Relaxed point defects in GeBe3Te5 (P1)

Each is one defect in a periodic cell, named by the atoms that it adds and removes. Nearby atoms may have rearranged, and its site needn't be the most stable one. Unless it was free, the lattice is the bulk crystal's, which may come from another functional.

One Ge vacancy (Be21Ge6Te35), relaxed in r2SCAN+rVV10:
62
Lattice="3.5308 -2.9604 9.6287 18.6728 -7.902 14.4581 6.9264 11.8202 -4.8107" pbc="T T T"
Be 5.842 8.735 -2.864
Be 4.597 5.138 -0.907
Ge 8.121 6.922 -0.069
Te 10.518 6.356 0.82
Be 3.401 1.813 0.917
Be 11.647 8.497 1.19
Te 13.995 8.286 1.841
Te 5.691 1.455 1.88
Be 6.936 3.644 2.048
Te 9.304 3.291 2.576
Te 12.795 4.972 3.65
Te 4.632 -1.979 3.92
Be 5.783 0.149 4.042
Be 14.015 7.03 3.963
Te 9.309 6.628 4.354
Te 8.103 -0.316 4.637
Te 16.253 6.568 4.74
Ge 9.293 1.984 4.815
Te 11.713 1.553 5.685
Be 12.753 3.769 5.73
Te 8.116 3.534 6.614
Te 15.058 3.424 6.653
Be 8.173 -1.294 6.895
Be 16.251 5.607 7.016
Te 11.706 5.311 7.331
Te 10.512 -1.639 7.448
Te 18.642 5.238 7.404
Te 3.768 -2.723 8.345
Te 13.958 0.029 8.506
Te 6.948 0.055 8.46
Be 15.139 2.087 8.724
Te 17.439 1.624 9.398
Te 10.419 1.672 9.397
Ge 18.705 3.879 9.607
Ge 10.505 -2.942 9.689
Te 5.8 -3.316 10.22
Te 21.102 3.499 10.521
Te 12.894 -3.377 10.601
Be 13.923 -1.16 10.582
Te 16.246 -1.475 11.476
Be 17.493 0.673 11.666
Te 19.846 0.329 12.222
Te 23.309 2.051 13.274
Te 15.225 -4.877 13.407
Be 16.331 -2.745 13.59
Te 18.582 -3.316 14.274
Ge 19.796 -1.023 14.436
Te 22.224 -1.425 15.293
Be 23.206 0.815 15.325
Be 15.244 -6.103 15.527
Te 17.486 -6.495 16.284
Te 25.553 0.494 16.26
Be 18.564 -4.358 16.546
Te 20.997 -4.614 17.023
Te 24.501 -2.896 18.141
Be 17.433 -7.593 18.39
Be 25.671 -0.784 18.398
Te 19.784 -8.173 19.002
Ge 21.011 -5.894 19.271
Te 23.406 -6.354 20.196
Be 24.453 -4.118 20.22
Be 19.37 -9.015 21.164
